Relaxed structures: Pd2AuSi4

In Pd2AuSi4, one Si atom in 28 (7-fold site) was replaced by Al or Ge. All runs used one cell of 49 atoms, in which the atoms and the lattice relaxed.

Pd2AuSi4 (R-3m), relaxed in HSE06:
{"group": "R-3m", "cell": {"a": 3.879, "c": 26.174}, "sites": [["Au", "3a", 0, 0, 0], ["Pd", "6c", 0, 0, 0.1024], ["Si", "6c", 0, 0, 0.1949], ["Si", "6c", 0, 0, 0.3892]]}

Pd2AuSi4 (R-3m), relaxed in HISS:
{"group": "R-3m", "cell": {"a": 3.855, "c": 26.18}, "sites": [["Au", "3a", 0, 0, 0], ["Pd", "6c", 0, 0, 0.1022], ["Si", "6c", 0, 0, 0.1942], ["Si", "6c", 0, 0, 0.3889]]}

Al substituting for Si (7-fold site) in Pd2AuSi4 (R-3m), 1 in 28, relaxed in r2SCAN:
{"group": "R3", "cell": {"a": 10.285, "c": 26.292}, "sites": [["Al", "3a", 0, 0, 0.087], ["Au", "3a", 0, 0, 0.2843], ["Au", "9b", 0.0531, 0.2405, 0.9525], ["Au", "9b", 0.1364, 0.7055, 0.2861], ["Pd", "3a", 0, 0, 0.1818], ["Pd", "3a", 0, 0, 0.387], ["Pd", "9b", 0.0436, 0.2355, 0.8506], ["Pd", "9b", 0.0473, 0.2466, 0.0545], ["Pd", "9b", 0.1444, 0.7178, 0.3884], ["Pd", "9b", 0.1458, 0.7169, 0.1837], ["Si", "3a", 0, 0, 0.4797], ["Si", "3a", 0, 0, 0.6753], ["Si", "3a", 0, 0, 0.9003], ["Si", "9b", 0.0454, 0.2377, 0.5656], ["Si", "9b", 0.0462, 0.238, 0.1468], ["Si", "9b", 0.049, 0.2361, 0.7586], ["Si", "9b", 0.0519, 0.2384, 0.3362], ["Si", "9b", 0.1399, 0.7125, 0.4808], ["Si", "9b", 0.1432, 0.7139, 0.8953], ["Si", "9b", 0.1441, 0.7141, 0.0914], ["Si", "9b", 0.1456, 0.7131, 0.6776]]}

Al substituting for Si (7-fold site) in Pd2AuSi4 (R-3m), 1 in 28, relaxed in PBEsol:
{"group": "R3", "cell": {"a": 10.255, "c": 26.122}, "sites": [["Al", "3a", 0, 0, 0.3727], ["Au", "3a", 0, 0, 0.5705], ["Au", "9b", 0.0525, 0.24, 0.2381], ["Au", "9b", 0.1365, 0.7056, 0.5718], ["Pd", "3a", 0, 0, 0.4683], ["Pd", "3a", 0, 0, 0.673], ["Pd", "9b", 0.0439, 0.236, 0.1362], ["Pd", "9b", 0.0474, 0.2464, 0.3399], ["Pd", "9b", 0.1442, 0.7173, 0.674], ["Pd", "9b", 0.1453, 0.7167, 0.4695], ["Si", "3a", 0, 0, 0.1853], ["Si", "3a", 0, 0, 0.7665], ["Si", "3a", 0, 0, 0.9604], ["Si", "9b", 0.0454, 0.2375, 0.8513], ["Si", "9b", 0.0464, 0.2376, 0.4331], ["Si", "9b", 0.0488, 0.2361, 0.0434], ["Si", "9b", 0.0517, 0.2385, 0.6225], ["Si", "9b", 0.1401, 0.7124, 0.7673], ["Si", "9b", 0.1432, 0.7141, 0.1818], ["Si", "9b", 0.1438, 0.7141, 0.3764], ["Si", "9b", 0.1457, 0.7134, 0.9624]]}

Al substituting for Si (7-fold site) in Pd2AuSi4 (R-3m), 1 in 28, relaxed in HSE06:
{"group": "R3", "cell": {"a": 10.265, "c": 26.193}, "sites": [["Al", "3a", 0, 0, 0.0868], ["Au", "3a", 0, 0, 0.2841], ["Au", "9b", 0.0563, 0.2416, 0.9525], ["Au", "9b", 0.1344, 0.703, 0.2862], ["Pd", "3a", 0, 0, 0.1816], ["Pd", "3a", 0, 0, 0.3867], ["Pd", "9b", 0.0423, 0.2348, 0.8506], ["Pd", "9b", 0.0461, 0.2463, 0.0546], ["Pd", "9b", 0.1451, 0.72, 0.3885], ["Pd", "9b", 0.1463, 0.7172, 0.1838], ["Si", "3a", 0, 0, 0.4799], ["Si", "3a", 0, 0, 0.6772], ["Si", "3a", 0, 0, 0.8996], ["Si", "9b", 0.0447, 0.2378, 0.5652], ["Si", "9b", 0.0459, 0.2383, 0.1473], ["Si", "9b", 0.0503, 0.2358, 0.7583], ["Si", "9b", 0.0519, 0.2384, 0.3365], ["Si", "9b", 0.1392, 0.7119, 0.4812], ["Si", "9b", 0.1433, 0.7136, 0.8936], ["Si", "9b", 0.1448, 0.7149, 0.0911], ["Si", "9b", 0.1449, 0.7129, 0.6786]]}

Al substituting for Si (7-fold site) in Pd2AuSi4 (R-3m), 1 in 28, relaxed in HISS:
{"group": "R3", "cell": {"a": 10.228, "c": 26.065}, "sites": [["Al", "3a", 0, 0, 0.0865], ["Au", "3a", 0, 0, 0.2833], ["Au", "9b", 0.0598, 0.2432, 0.9526], ["Au", "9b", 0.1317, 0.7, 0.2864], ["Pd", "3a", 0, 0, 0.181], ["Pd", "3a", 0, 0, 0.3858], ["Pd", "9b", 0.0414, 0.2335, 0.8508], ["Pd", "9b", 0.0447, 0.2468, 0.0546], ["Pd", "9b", 0.1458, 0.7223, 0.3884], ["Pd", "9b", 0.1476, 0.7184, 0.1842], ["Si", "3a", 0, 0, 0.4789], ["Si", "3a", 0, 0, 0.6785], ["Si", "3a", 0, 0, 0.9005], ["Si", "9b", 0.0442, 0.2387, 0.5658], ["Si", "9b", 0.0453, 0.2386, 0.1471], ["Si", "9b", 0.0513, 0.2352, 0.7587], ["Si", "9b", 0.0523, 0.2386, 0.3354], ["Si", "9b", 0.1382, 0.712, 0.4811], ["Si", "9b", 0.1433, 0.7134, 0.8925], ["Si", "9b", 0.1444, 0.7122, 0.6794], ["Si", "9b", 0.1457, 0.7157, 0.0915]]}

Ge substituting for Si (7-fold site) in Pd2AuSi4 (R-3m), 1 in 28, relaxed in r2SCAN:
{"group": "R3", "cell": {"a": 10.293, "c": 26.317}, "sites": [["Au", "3a", 0, 0, 0.4282], ["Au", "9b", 0.0496, 0.8126, 0.0949], ["Au", "9b", 0.147, 0.4315, 0.4289], ["Ge", "3a", 0, 0, 0.6255], ["Pd", "3a", 0, 0, 0.3259], ["Pd", "3a", 0, 0, 0.53], ["Pd", "9b", 0.0444, 0.8062, 0.9925], ["Pd", "9b", 0.0458, 0.8078, 0.1971], ["Pd", "9b", 0.1349, 0.4193, 0.3271], ["Pd", "9b", 0.1415, 0.4283, 0.531], ["Si", "3a", 0, 0, 0.0387], ["Si", "3a", 0, 0, 0.2335], ["Si", "3a", 0, 0, 0.8184], ["Si", "9b", 0.046, 0.8089, 0.9005], ["Si", "9b", 0.0472, 0.81, 0.2891], ["Si", "9b", 0.0478, 0.8096, 0.4833], ["Si", "9b", 0.0483, 0.8092, 0.7086], ["Si", "9b", 0.1419, 0.4306, 0.6229], ["Si", "9b", 0.1425, 0.4284, 0.8159], ["Si", "9b", 0.1426, 0.4269, 0.2339], ["Si", "9b", 0.1453, 0.4284, 0.041]]}

Ge substituting for Si (7-fold site) in Pd2AuSi4 (R-3m), 1 in 28, relaxed in PBEsol:
{"group": "R3", "cell": {"a": 10.267, "c": 26.114}, "sites": [["Au", "3a", 0, 0, 0.4283], ["Au", "9b", 0.0495, 0.8129, 0.0949], ["Au", "9b", 0.1475, 0.4317, 0.4289], ["Ge", "3a", 0, 0, 0.6265], ["Pd", "3a", 0, 0, 0.326], ["Pd", "3a", 0, 0, 0.5302], ["Pd", "9b", 0.0442, 0.8059, 0.9925], ["Pd", "9b", 0.0459, 0.8078, 0.197], ["Pd", "9b", 0.1348, 0.4193, 0.3272], ["Pd", "9b", 0.1411, 0.4284, 0.5309], ["Si", "3a", 0, 0, 0.0388], ["Si", "3a", 0, 0, 0.2326], ["Si", "3a", 0, 0, 0.8182], ["Si", "9b", 0.0456, 0.8087, 0.8997], ["Si", "9b", 0.0472, 0.8101, 0.2899], ["Si", "9b", 0.0479, 0.8097, 0.4832], ["Si", "9b", 0.0484, 0.8094, 0.7085], ["Si", "9b", 0.1419, 0.4309, 0.6236], ["Si", "9b", 0.1426, 0.4283, 0.8158], ["Si", "9b", 0.1427, 0.4271, 0.2331], ["Si", "9b", 0.1453, 0.4284, 0.0412]]}

Ge substituting for Si (7-fold site) in Pd2AuSi4 (R-3m), 1 in 28, relaxed in HSE06:
{"group": "R3", "cell": {"a": 10.282, "c": 26.189}, "sites": [["Au", "3a", 0, 0, 0.7139], ["Au", "9b", 0.0507, 0.8141, 0.3805], ["Au", "9b", 0.1482, 0.4324, 0.7147], ["Ge", "3a", 0, 0, 0.9118], ["Pd", "3a", 0, 0, 0.6115], ["Pd", "3a", 0, 0, 0.8159], ["Pd", "9b", 0.0436, 0.8053, 0.2781], ["Pd", "9b", 0.0453, 0.8074, 0.4828], ["Pd", "9b", 0.135, 0.4194, 0.6128], ["Pd", "9b", 0.1409, 0.4281, 0.8169], ["Si", "3a", 0, 0, 0.1059], ["Si", "3a", 0, 0, 0.3227], ["Si", "3a", 0, 0, 0.5186], ["Si", "9b", 0.0455, 0.8088, 0.1857], ["Si", "9b", 0.0474, 0.8103, 0.5752], ["Si", "9b", 0.048, 0.8097, 0.7702], ["Si", "9b", 0.0484, 0.8094, 0.9933], ["Si", "9b", 0.1414, 0.4309, 0.9091], ["Si", "9b", 0.1425, 0.4282, 0.1027], ["Si", "9b", 0.1429, 0.4269, 0.5191], ["Si", "9b", 0.1457, 0.4284, 0.3254]]}

Ge substituting for Si (7-fold site) in Pd2AuSi4 (R-3m), 1 in 28, relaxed in HISS:
{"group": "R3", "cell": {"a": 10.221, "c": 26.198}, "sites": [["Au", "3a", 0, 0, 0.4283], ["Au", "9b", 0.0501, 0.8136, 0.0948], ["Au", "9b", 0.1482, 0.4324, 0.429], ["Ge", "3a", 0, 0, 0.6253], ["Pd", "3a", 0, 0, 0.3261], ["Pd", "3a", 0, 0, 0.5301], ["Pd", "9b", 0.0442, 0.8057, 0.9924], ["Pd", "9b", 0.0456, 0.8078, 0.1969], ["Pd", "9b", 0.1352, 0.4195, 0.3273], ["Pd", "9b", 0.141, 0.428, 0.531], ["Si", "3a", 0, 0, 0.0371], ["Si", "3a", 0, 0, 0.2338], ["Si", "3a", 0, 0, 0.8201], ["Si", "9b", 0.0459, 0.8089, 0.9006], ["Si", "9b", 0.0474, 0.8103, 0.2888], ["Si", "9b", 0.0478, 0.8095, 0.4841], ["Si", "9b", 0.0485, 0.8092, 0.7077], ["Si", "9b", 0.1417, 0.4305, 0.6227], ["Si", "9b", 0.1424, 0.4281, 0.8166], ["Si", "9b", 0.1429, 0.4268, 0.2342], ["Si", "9b", 0.1454, 0.4285, 0.0402]]}
